Relaxed structures from a DFT study of these cases:
- an O vacancy with added H near the interface of amorphous Al2O3 on amorphous InGa3Zn2O8
- an O vacancy near the interface of amorphous Al2O3 on amorphous InGa3Zn2O8

They can include metastable forms and reference structures, such as a clean host or a free molecule. Learned potentials proposed many of the starting structures, and made any amorphous part.

A periodic cell (Al52Ga30HIn10O157Zn20, charge +3), relaxed in r2SCAN:
270
Lattice="11 0 0 0 11 0 0 0 25.3497" pbc="T T T"
O 7.944 9.456 0.076
Ga 8.406 3.783 0.239
O 0.288 9.894 0.245
Ga 5.197 4.726 0.391
In 2.356 3.788 0.454
Zn 7.714 0.377 0.647
Zn 3.686 0.602 0.706
Ga 9.59 9.074 0.88
O 5.735 2.937 1.021
O 3.57 5.358 1.128
O 8.92 5.374 1.126
Ga 3.063 7.147 1.181
In 10.868 6.142 1.282
O 1.331 7.758 1.342
O 8.962 2.72 1.645
O 2.973 2.208 1.659
O 0.359 0.949 1.775
Zn 10.89 2.822 1.754
Zn 1.365 9.82 1.929
O 3.241 10.104 1.867
O 6.313 0.332 2.065
H 5.54 6.304 2.112
O 9.001 10.545 2.065
O 5.944 5.425 2.194
O 0.767 4.431 2.303
O 9.703 7.787 2.293
Ga 6.017 2.047 2.562
Zn 8.097 6.333 2.641
O 4.001 7.54 2.73
O 7.073 7.929 3.035
Ga 10.219 0.391 3.188
Zn 8.694 3.635 3.301
In 7.324 10.002 3.316
Ga 2.79 2.08 3.454
Zn 4.724 4.699 3.635
O 0.284 9.831 3.603
Ga 3.75 10.094 3.603
O 4.617 2.61 3.747
Ga 5.468 7.866 3.817
O 7.206 2.471 3.9
O 0.82 6.712 3.854
Ga 10.563 8.062 3.928
Ga 1.213 4.813 4.073
O 8.572 5.259 4.22
O 5.404 9.703 4.244
O 2.788 0.478 4.307
O 9.93 1.898 4.272
Zn 2.663 7.152 4.269
O 3.078 5.253 4.506
O 1.702 2.983 4.56
O 8.608 10.69 4.835
O 2.845 8.95 4.975
Zn 1.438 10.39 5.136
Ga 8.199 1.509 5.188
O 5.834 4.393 5.387
Ga 5.454 2.552 5.457
O 4.954 7.31 5.456
O 9.853 8 5.585
O 0.418 4.701 5.794
Zn 10.558 2.938 5.928
O 6.489 1.098 5.959
In 7.737 5.038 6.165
Ga 4.154 8.743 6.335
Zn 4.687 5.673 6.432
O 8.6 2.877 6.462
In 2.318 3.796 6.527
Zn 10.672 6.368 6.547
O 4.068 2.526 6.694
In 9.039 9.609 6.676
O 0.39 10.314 6.668
O 4.362 10.408 7.071
O 7.016 9.196 7.227
Ga 6.157 10.808 7.291
O 0.878 2.416 7.426
O 9.131 5.729 7.444
O 1.256 7.159 7.36
O 3.364 5.132 7.668
O 6.207 5.951 7.659
Zn 1.445 0.544 7.815
Ga 0.728 8.798 7.792
O 8.883 0.311 8.02
O 4.007 8.069 8.077
Ga 4.432 1.966 8.408
In 8.027 2.213 8.497
O 9.999 8.893 8.497
O 6.103 1.175 8.609
Zn 2.693 6.645 8.702
In 6.123 7.832 8.803
O 1.873 9.731 8.83
O 3.143 0.825 8.964
Ga 3.761 9.853 8.971
Ga 5.571 4.839 9.09
Ga 0.361 2.755 9.219
O 7.187 3.993 9.194
Zn 8.815 5.137 9.239
O 9.649 3.244 9.51
O 4.498 3.357 9.607
O 0.203 0.918 9.748
O 5.495 9.724 9.673
Ga 9.583 10.908 9.73
O 1.611 3.979 9.801
O 4.898 6.289 10.011
O 7.741 7.293 9.972
Ga 9.447 7.926 9.962
Zn 1.841 0.163 10.433
O 10.054 6.249 10.352
Zn 6.334 0.251 10.537
O 8.208 1 10.518
O 2.017 6.97 10.562
Ga 3.092 3.387 10.794
O 9.799 9.494 10.995
In 0.727 5.413 11.174
O 3.024 9.814 11.156
O 2.474 1.806 11.539
In 9.151 2.565 11.649
Zn 7.881 6.285 11.746
Ga 4.505 6.348 11.804
Ga 2.21 8.309 11.841
O 5.345 1.039 12.021
O 0.012 3.508 11.992
O 3.545 4.686 12.039
O 8.279 4.45 12.163
Zn 3.708 0.18 12.448
O 6.135 6.873 12.453
O 10.317 1.071 12.829
Ga 1.087 1.586 12.803
Ga 9.889 9.123 12.844
O 3.516 7.5 12.917
O 8.557 7.83 12.948
O 0.682 8.348 12.987
O 0.629 5.644 13.288
O 2.008 0.052 13.42
Ga 6.209 1.858 13.387
Ga 6.805 8.245 13.535
O 8.056 2.101 13.618
O 6.022 3.674 13.639
Al 0.079 4.048 13.712
Zn 4.139 4.091 13.748
Al 7.854 4.075 13.837
O 6.63 10.042 13.757
O 1.311 2.843 14.089
Al 0.744 7.067 14.268
O 9.749 10.021 14.442
Ga 9.476 0.935 14.586
O 9.574 4.01 14.625
O 7.545 5.593 14.802
Al 3.784 7.489 14.752
O 4.251 5.695 14.968
O 3.403 9.287 15.041
O 5.559 1.361 15.102
O 5.798 7.615 15.071
Al 2.045 10.466 15.063
O 2.146 6.782 15.25
O 10.389 7.277 15.343
Al 6.537 10.854 15.292
O 3.352 3.402 15.488
Al 5.917 5.783 15.602
Al 8.828 6.485 15.728
Al 1.506 2.48 15.848
Al 2.615 5.102 15.84
O 8.12 0.375 15.922
O 10.586 1.879 15.918
Al 10 8.992 15.945
O 2.361 0.918 16.015
O 0.753 9.647 16.003
O 0.919 4.261 16.125
O 8.312 8.205 16.07
Al 4.857 2.684 16.165
Al 9.892 3.546 16.407
O 5.88 4.121 16.467
O 5.795 9.823 16.484
Al 6.628 8.216 16.694
Al 4.131 9.371 16.658
O 8.182 2.877 17.008
O 9.067 5.178 16.957
O 4.152 7.672 17.023
O 6.74 6.376 17.176
Al 7.38 4.43 17.376
Al 8.101 1.205 17.489
O 2.762 5.281 17.586
O 4.445 1.938 17.68
Al 1.264 9.627 17.719
O 3.046 10.186 17.677
O 1.671 2.494 17.797
Al 2.828 1.011 17.903
Al 2.937 6.962 18.06
O 10.305 9.117 18.074
O 10.442 3.459 18.226
Al 1.284 4.328 18.172
O 1.52 7.976 18.218
O 6.676 0.616 18.362
O 6.913 8.562 18.416
O 9.478 0.79 18.534
O 0.272 5.761 18.528
O 1.034 0.161 18.601
Al 0.054 1.785 18.567
Al 9.616 5.102 18.883
Al 7.365 6.879 18.904
Al 10.877 7.452 18.917
O 9.116 6.902 19.034
O 7.565 4.86 19.104
Al 5.281 1.592 19.249
Al 6.537 10.076 19.356
Al 9.595 10.2 19.351
O 3.524 0.919 19.691
O 3.499 6.759 19.729
O 1.995 4.224 20.025
O 5.013 9.287 19.958
O 6.072 2.955 20.173
O 6.138 6.589 20.218
O 8.079 9.863 20.234
O 0.62 1.846 20.271
Al 1.171 0.09 20.455
Al 6.304 4.747 20.534
Al 4.783 7.667 20.536
O 9.942 4.82 20.61
O 2.331 9.641 20.643
O 5.859 0.482 20.653
O 0.295 7.502 20.666
Al 3.973 10.519 20.706
Al 3.015 5.44 20.791
O 10.584 10.308 20.793
Al 1.453 3.01 21.215
Al 6.85 1.837 21.5
O 4.503 4.718 21.473
Al 0.199 5.817 21.473
Al 1.804 8.123 21.556
O 8.461 2.722 21.82
O 1.927 6.259 21.914
O 7.293 5.048 22.038
Al 7.998 9.965 21.978
Al 9 4.396 22.054
O 3.935 7.903 22.082
O 1.214 0.373 22.241
O 2.852 2.463 22.276
O 0.578 3.988 22.367
O 7.83 0.589 22.477
O 3.948 10.819 22.5
Al 10.831 10.241 22.629
Al 4.298 3.41 22.668
O 5.778 2.471 22.827
O 9.936 5.976 22.775
O 9.322 9.11 22.784
O 6.552 9.424 22.809
Al 2.622 0.848 23.063
O 0.965 8.814 23.065
Al 8.867 1.76 23.349
Al 9.434 7.471 23.479
Al 6.753 5.699 23.562
Al 5.211 10.366 23.596
Al 4.181 7.581 23.77
O 10.224 0.626 23.861
O 9.396 3.634 23.927
O 7.723 7.126 23.922
Al 0.128 4.013 24.034
O 5.172 6.186 24.153
Al 6.887 8.595 24.37
O 4.161 3.563 24.46
Al 5.927 2.305 24.637
O 5.138 8.856 24.632
O 2.223 0.577 24.726
O 5.214 0.657 24.784
O 7.714 1.882 24.788
O 6.839 4.411 24.76
O 2.763 7.709 24.75
Al 1.054 8.35 24.817
O 0.926 5.218 25.012
O 10.33 7.666 24.986
O 0.617 2.644 25.108
Al 0.498 0.776 25.232

A periodic cell (Al52Ga30HIn10O157Zn20, net moment 1 μB), relaxed in r2SCAN:
270
Lattice="11 0 0 0 11 0 0 0 25.3497" pbc="T T T"
Ga 8.337 4.223 0.204
In 2.493 3.856 0.344
O 7.976 9.172 0.295
O 0.356 9.946 0.289
Zn 7.034 10.972 0.376
Al 7.426 7.473 0.491
H 5.911 6.754 0.607
Zn 3.622 0.686 0.653
Ga 5.477 5.026 0.967
O 8.536 5.998 1.045
Ga 3.201 7.265 1.034
Ga 9.704 9.21 0.974
O 3.665 5.46 1.068
O 5.758 3.116 1.189
In 10.912 6.259 1.265
O 1.428 7.779 1.253
O 9.072 3.333 1.582
O 2.966 2.303 1.656
Zn 10.959 2.919 1.684
O 3.329 10.137 1.744
O 0.323 1.044 1.753
Zn 1.489 9.8 1.934
O 6.212 0.259 2.128
O 9.089 10.55 2.184
O 0.638 4.582 2.381
O 9.888 7.839 2.417
O 7.143 7.935 2.51
Ga 6.079 2.014 2.59
O 4 7.76 2.643
O 5.942 5.45 2.767
Zn 8.389 6.45 3.019
Ga 10.337 0.411 3.231
Ga 5.631 7.232 3.312
In 7.399 9.965 3.31
Ga 2.866 2.029 3.447
Zn 8.731 3.633 3.415
Ga 3.985 9.908 3.429
O 0.486 9.894 3.652
O 4.702 2.502 3.845
O 7.358 2.339 3.852
O 1.036 6.788 3.928
Zn 4.808 4.519 3.974
Ga 10.816 8.146 4.011
Ga 1.283 4.862 4.091
O 3.007 0.373 4.155
O 9.993 1.916 4.295
Zn 2.878 7.169 4.33
O 5.596 9.598 4.271
O 8.67 5.241 4.414
O 1.796 3.004 4.525
O 3.149 5.257 4.696
O 8.69 10.641 4.893
O 3.173 8.923 4.979
O 5.357 7.155 5.135
Ga 8.274 1.461 5.239
Zn 1.801 10.325 5.182
Ga 5.416 2.356 5.607
O 9.98 7.96 5.607
O 5.884 4.162 5.66
O 0.497 4.71 5.806
Zn 10.63 2.955 5.91
Ga 4.893 8.837 5.969
O 6.621 1.077 6.105
In 7.74 4.953 6.331
Zn 4.752 5.858 6.399
O 8.707 2.824 6.529
In 2.401 3.874 6.545
Zn 10.714 6.318 6.611
O 3.952 2.395 6.731
In 9.011 9.478 6.662
O 0.635 10.27 6.663
O 4.586 10.45 6.936
O 6.938 9.059 7.049
O 0.905 2.492 7.435
O 9.182 5.715 7.535
O 1.308 7.052 7.459
Ga 6.361 10.788 7.516
O 6.267 5.98 7.642
Zn 1.463 0.635 7.709
O 4.244 8.015 7.726
O 3.61 5.096 7.753
Ga 0.842 8.75 7.779
O 8.588 0.129 8.076
Ga 4.37 1.906 8.45
In 7.993 2.229 8.527
O 10.084 8.886 8.467
Ga 3.849 9.765 8.563
O 6.071 1.231 8.718
Zn 2.853 6.725 8.705
O 3.094 0.678 8.839
In 6.155 7.78 8.791
Ga 5.4 4.811 8.95
O 2.061 9.4 8.948
O 7.101 4.023 9.109
Ga 0.341 2.725 9.225
Zn 8.768 5.133 9.318
O 5.542 9.76 9.49
O 0.198 0.82 9.614
O 9.627 3.217 9.557
O 4.444 3.284 9.657
Ga 9.525 10.887 9.747
O 1.584 3.948 9.826
Ga 9.511 7.904 9.928
O 4.846 6.3 9.959
O 7.785 7.304 9.968
Zn 1.874 10.975 10.314
O 10.085 6.24 10.389
O 8.192 1.011 10.549
Zn 6.267 0.274 10.568
O 2.151 6.899 10.655
Ga 3.043 3.333 10.836
O 9.782 9.468 10.993
In 0.752 5.392 11.211
O 3.004 9.807 11.326
O 2.399 1.715 11.465
In 9.145 2.591 11.686
Zn 7.817 6.315 11.747
Ga 4.39 6.373 11.755
Ga 2.193 8.302 11.898
O 3.516 4.661 12.047
O 5.29 1.05 12.054
O 10.993 3.526 12.073
O 8.198 4.468 12.139
O 6.049 6.926 12.39
Zn 3.644 0.19 12.509
O 10.27 1.045 12.812
Ga 1.044 1.54 12.769
Ga 9.845 9.109 12.851
O 3.481 7.478 12.991
O 8.49 7.838 12.973
O 0.626 8.334 12.995
O 0.671 5.646 13.314
Ga 6.175 1.877 13.4
O 1.948 0.056 13.493
Ga 6.727 8.252 13.527
O 8.021 2.116 13.619
O 5.985 3.688 13.678
Al 0.155 4.06 13.843
Zn 4.104 4.138 13.772
Al 7.829 4.098 13.829
O 6.571 10.05 13.765
O 1.373 2.779 14.038
Al 0.724 7.075 14.283
O 9.718 10.023 14.445
Ga 9.451 0.94 14.581
O 9.539 4.021 14.594
O 7.507 5.616 14.79
Al 3.755 7.514 14.816
O 4.211 5.715 15.019
O 5.525 1.373 15.115
O 5.777 7.626 15.087
O 3.393 9.315 15.095
Al 2.028 10.485 15.128
O 2.109 6.833 15.292
O 10.355 7.293 15.338
Al 6.49 10.856 15.303
O 3.317 3.442 15.52
Al 5.888 5.802 15.62
Al 8.791 6.508 15.722
Al 1.521 2.516 15.814
O 8.083 0.383 15.908
O 10.571 1.907 15.89
O 0.85 4.301 15.877
Al 2.552 5.15 15.865
O 2.345 0.955 16.046
Al 9.98 9.007 15.953
O 0.712 9.673 16.039
O 8.294 8.229 16.089
Al 4.829 2.712 16.164
Al 9.866 3.579 16.378
O 5.859 4.141 16.48
O 5.772 9.821 16.51
Al 6.622 8.23 16.731
Al 4.108 9.374 16.73
O 9.049 5.2 16.93
O 8.163 2.886 16.96
O 4.122 7.663 17.032
O 6.739 6.39 17.174
Al 7.38 4.439 17.359
Al 8.055 1.222 17.471
O 2.66 5.317 17.614
O 4.407 1.966 17.666
O 2.978 10.21 17.672
O 1.641 2.584 17.766
Al 1.217 9.642 17.767
Al 2.781 1.044 17.911
O 10.272 9.137 18.107
O 10.415 3.488 18.194
Al 2.948 6.992 18.159
O 1.486 7.974 18.218
O 6.63 0.629 18.329
Al 1.279 4.351 18.342
O 9.445 0.824 18.495
Al 0.014 1.816 18.523
O 6.935 8.568 18.455
O 0.996 0.232 18.575
O 0.212 5.751 18.593
Al 9.551 5.084 18.945
Al 7.334 6.865 18.926
Al 10.846 7.462 18.948
O 7.601 4.804 19.08
O 9.084 6.893 19.084
Al 5.24 1.581 19.215
Al 6.476 10.088 19.38
Al 9.527 10.249 19.356
O 3.499 0.962 19.667
O 4.845 9.361 19.711
O 3.525 6.831 19.804
O 6.073 2.934 20.133
O 1.961 4.264 20.077
O 6.038 6.463 20.078
O 0.563 1.914 20.238
O 8.04 10.046 20.259
Al 1.079 0.164 20.465
Al 6.244 4.725 20.514
O 5.832 0.49 20.625
O 2.202 9.75 20.592
O 9.864 4.724 20.672
O 0.303 7.526 20.665
Al 4.991 7.837 20.693
Al 3.863 10.498 20.665
Al 3.026 5.507 20.833
O 10.532 10.341 20.768
Al 1.374 3.049 21.25
O 4.467 4.628 21.392
Al 6.679 1.839 21.488
Al 0.135 5.86 21.5
Al 1.851 8.155 21.55
O 6.341 8.508 21.712
O 1.878 6.241 21.944
Al 7.681 9.533 21.935
O 8.351 2.354 22.039
O 7.269 4.916 22.027
O 3.691 8.18 21.959
Al 8.958 4.245 22.153
O 1.098 0.432 22.261
O 2.767 2.494 22.254
O 0.454 3.965 22.406
O 3.983 10.977 22.445
Al 10.723 10.196 22.581
Al 4.23 3.413 22.663
O 9.202 9.065 22.727
O 5.719 2.477 22.835
O 9.916 6.077 22.753
O 7.181 0.061 22.869
Al 2.566 0.864 23.027
O 0.92 8.861 23.038
Al 6.617 5.807 23.434
Al 8.506 1.301 23.505
Al 9.351 7.493 23.545
Al 5.409 10.715 23.491
O 5.026 6.351 23.563
Al 4.362 7.944 23.582
O 10.053 0.472 23.885
O 9.29 3.915 23.987
Al 0.056 4.033 24.076
O 7.744 6.986 24.11
O 5.36 9.196 24.273
O 4.119 3.457 24.429
O 2.168 0.619 24.691
Al 5.843 2.567 24.729
O 2.92 7.954 24.676
O 6.642 4.511 24.779
Al 1.133 8.423 24.771
O 5.214 0.834 24.88
O 7.58 1.807 24.905
O 10.378 7.732 25
O 0.563 2.647 25.065
O 0.919 5.209 25.056
Al 0.449 0.8 25.218

A periodic cell (Al52Ga30HIn10O157Zn20, net moment 1 μB), relaxed in r2SCAN:
270
Lattice="11 0 0 0 11 0 0 0 25.3497" pbc="T T T"
O 7.915 9.417 0.144
Ga 8.39 3.858 0.222
O 0.261 9.915 0.247
In 2.478 3.897 0.432
Zn 7.598 0.339 0.732
Zn 3.595 0.675 0.677
H 6.027 7.246 0.776
Ga 5.497 5.011 0.949
Ga 9.585 9.087 0.919
O 3.719 5.53 1.029
Ga 3.185 7.325 1.066
O 5.747 3.107 1.197
O 8.934 5.424 1.151
In 10.928 6.161 1.238
O 1.389 7.737 1.216
O 8.994 2.776 1.598
O 2.976 2.293 1.671
Zn 10.94 2.833 1.719
O 3.255 10.085 1.702
O 0.347 0.936 1.769
Zn 1.377 9.941 1.907
O 8.965 10.548 2.121
O 6.253 0.311 2.162
O 0.825 4.445 2.283
O 9.822 7.789 2.315
Ga 6.015 2.039 2.643
O 5.951 5.524 2.708
Zn 8.28 6.389 2.749
O 3.959 7.789 2.696
O 7.222 7.984 3.054
Ga 10.222 0.374 3.21
Zn 8.727 3.632 3.284
Ga 5.606 7.281 3.379
Ga 3.831 9.854 3.422
Ga 2.808 2.017 3.462
In 7.28 9.995 3.477
O 0.344 9.841 3.611
O 0.941 6.707 3.826
O 7.274 2.445 3.911
O 4.633 2.527 3.864
Zn 4.788 4.569 3.919
Ga 10.701 8.064 3.937
O 2.841 0.331 4.094
Ga 1.257 4.798 4.061
O 9.979 1.92 4.255
O 8.681 5.229 4.275
Zn 2.778 7.121 4.332
O 5.401 9.703 4.359
O 1.734 2.945 4.574
O 3.096 5.208 4.627
O 8.701 10.706 4.877
O 2.949 8.903 4.987
Zn 1.595 10.338 5.132
Ga 8.281 1.535 5.213
O 5.117 7.188 5.164
Ga 5.452 2.438 5.584
O 5.888 4.251 5.599
O 10.014 7.993 5.611
O 0.497 4.712 5.799
Zn 10.67 2.925 5.885
Ga 4.605 8.847 5.974
O 6.618 1.103 6.06
In 7.809 4.994 6.205
Zn 4.791 5.829 6.432
O 8.714 2.874 6.498
In 2.404 3.87 6.547
Zn 10.739 6.342 6.589
O 4.01 2.434 6.738
In 9.123 9.577 6.679
O 0.556 10.291 6.698
O 4.519 10.449 6.973
O 7.073 9.153 7.156
O 0.924 2.47 7.439
Ga 6.304 10.805 7.395
O 9.191 5.735 7.489
O 1.339 7.061 7.453
O 6.316 5.989 7.645
Zn 1.489 0.604 7.759
O 3.616 5.091 7.754
O 4.216 8.043 7.766
Ga 0.851 8.746 7.789
O 8.821 0.252 8.061
Ga 4.42 1.926 8.455
In 8.028 2.23 8.495
O 10.107 8.869 8.486
O 6.112 1.186 8.678
Zn 2.884 6.713 8.7
Ga 3.852 9.789 8.661
In 6.191 7.821 8.755
O 3.13 0.733 8.894
O 2.031 9.508 8.927
Ga 5.464 4.83 8.972
Ga 0.365 2.743 9.224
O 7.133 4.008 9.153
Zn 8.783 5.138 9.26
O 9.645 3.228 9.533
O 5.502 9.72 9.583
O 0.246 0.871 9.702
O 4.502 3.298 9.669
O 1.625 3.965 9.807
Ga 9.586 10.917 9.763
Ga 9.506 7.916 9.937
O 4.864 6.315 9.956
O 7.782 7.322 9.982
Zn 1.898 0.04 10.37
O 10.073 6.239 10.379
Zn 6.296 0.245 10.554
O 8.204 0.994 10.554
O 2.136 6.947 10.623
Ga 3.083 3.359 10.825
O 9.808 9.481 11.004
In 0.774 5.422 11.157
O 3.011 9.826 11.331
O 2.45 1.77 11.531
In 9.129 2.583 11.652
Zn 7.856 6.305 11.734
Ga 4.441 6.382 11.757
Ga 2.211 8.313 11.898
O 5.324 1.04 12.048
O 10.998 3.522 11.98
O 3.53 4.691 12.042
O 8.24 4.465 12.167
O 6.091 6.895 12.416
Zn 3.674 0.201 12.518
O 10.291 1.092 12.838
Ga 1.071 1.58 12.803
Ga 9.866 9.11 12.853
O 3.508 7.483 12.978
O 8.522 7.829 12.978
O 0.653 8.342 13.009
O 0.634 5.65 13.284
Ga 6.189 1.876 13.397
O 1.966 0.09 13.501
Ga 6.759 8.24 13.532
O 8.033 2.124 13.636
O 5.993 3.687 13.674
Al 0.066 4.059 13.689
Zn 4.114 4.149 13.763
Al 7.835 4.089 13.844
O 6.591 10.037 13.77
O 1.296 2.862 14.08
Al 0.727 7.063 14.276
O 9.731 10.025 14.447
Ga 9.462 0.945 14.59
O 9.566 4.039 14.613
O 7.52 5.602 14.808
Al 3.766 7.507 14.807
O 4.229 5.713 15.02
O 5.532 1.365 15.11
O 5.793 7.621 15.09
O 3.394 9.311 15.082
Al 2.029 10.485 15.127
O 2.118 6.8 15.27
O 10.368 7.284 15.344
Al 6.504 10.852 15.3
O 3.32 3.436 15.502
Al 5.899 5.795 15.627
Al 8.807 6.495 15.73
Al 1.489 2.518 15.846
O 8.092 0.377 15.913
O 10.572 1.905 15.908
Al 2.586 5.139 15.887
O 2.332 0.959 16.04
Al 9.986 8.998 15.954
O 0.721 9.66 16.038
O 0.894 4.289 16.136
O 8.302 8.215 16.091
Al 4.828 2.704 16.156
Al 9.889 3.579 16.402
O 5.86 4.13 16.484
O 5.783 9.822 16.512
Al 6.625 8.222 16.729
Al 4.115 9.38 16.713
O 9.054 5.194 16.947
O 8.166 2.884 16.954
O 4.131 7.673 17.021
O 6.737 6.381 17.186
Al 7.381 4.429 17.366
Al 8.064 1.223 17.472
O 2.731 5.326 17.631
O 4.396 1.954 17.655
O 2.979 10.206 17.658
O 1.64 2.532 17.808
Al 1.222 9.626 17.765
Al 2.772 1.031 17.912
O 10.275 9.116 18.098
O 10.396 3.464 18.225
Al 1.273 4.353 18.227
Al 2.975 6.999 18.161
O 1.5 7.965 18.237
O 6.629 0.643 18.331
O 9.452 0.816 18.494
O 6.938 8.559 18.455
O 0.989 0.197 18.595
Al 0.022 1.806 18.555
O 0.217 5.741 18.589
Al 7.343 6.855 18.927
Al 9.563 5.064 18.952
Al 10.85 7.443 18.951
O 7.591 4.79 19.093
O 9.087 6.876 19.096
Al 5.222 1.584 19.205
Al 9.549 10.242 19.342
Al 6.477 10.09 19.356
O 3.491 0.952 19.672
O 4.848 9.361 19.701
O 3.56 6.831 19.8
O 1.982 4.252 20.037
O 6.019 2.948 20.139
O 6.068 6.474 20.112
O 8.045 10.065 20.229
O 0.569 1.883 20.268
Al 1.094 0.137 20.476
Al 6.243 4.731 20.528
O 5.808 0.491 20.622
O 2.228 9.731 20.611
O 9.865 4.7 20.677
O 0.286 7.498 20.675
Al 5.004 7.844 20.681
Al 3.89 10.502 20.677
Al 3.023 5.498 20.801
O 10.541 10.315 20.767
Al 1.416 3.042 21.217
O 4.465 4.668 21.449
Al 6.639 1.849 21.474
Al 0.143 5.815 21.515
Al 1.831 8.134 21.542
O 6.328 8.567 21.718
O 1.889 6.236 21.927
Al 7.699 9.563 21.894
O 8.318 2.347 21.966
O 3.692 8.136 21.95
Al 8.953 4.217 22.142
O 7.26 4.891 22.057
O 2.788 2.45 22.249
O 1.115 0.383 22.277
O 0.518 3.969 22.385
O 4.014 10.913 22.491
Al 10.723 10.175 22.579
Al 4.207 3.416 22.681
O 9.2 9.056 22.701
O 5.699 2.474 22.848
O 9.894 6.018 22.766
O 7.189 0.079 22.866
Al 2.581 0.823 23.045
O 0.901 8.817 23.038
Al 8.513 1.344 23.445
Al 6.667 5.762 23.49
Al 9.362 7.472 23.515
Al 5.468 10.763 23.534
Al 4.266 7.905 23.564
O 5.118 6.423 23.729
O 10.029 0.492 23.851
O 9.322 3.765 23.928
O 7.702 7.102 24.012
Al 0.088 3.981 24.054
O 5.431 9.13 24.236
O 4.111 3.496 24.449
O 2.147 0.581 24.701
Al 5.755 2.543 24.747
O 2.918 8.032 24.695
Al 1.083 8.411 24.792
O 5.155 0.844 24.886
O 7.578 1.913 24.857
O 6.709 4.561 24.864
O 0.969 5.183 24.985
O 10.327 7.701 24.982
Al 6.737 8.216 25.014
O 0.539 2.611 25.092
Al 0.423 0.77 25.199
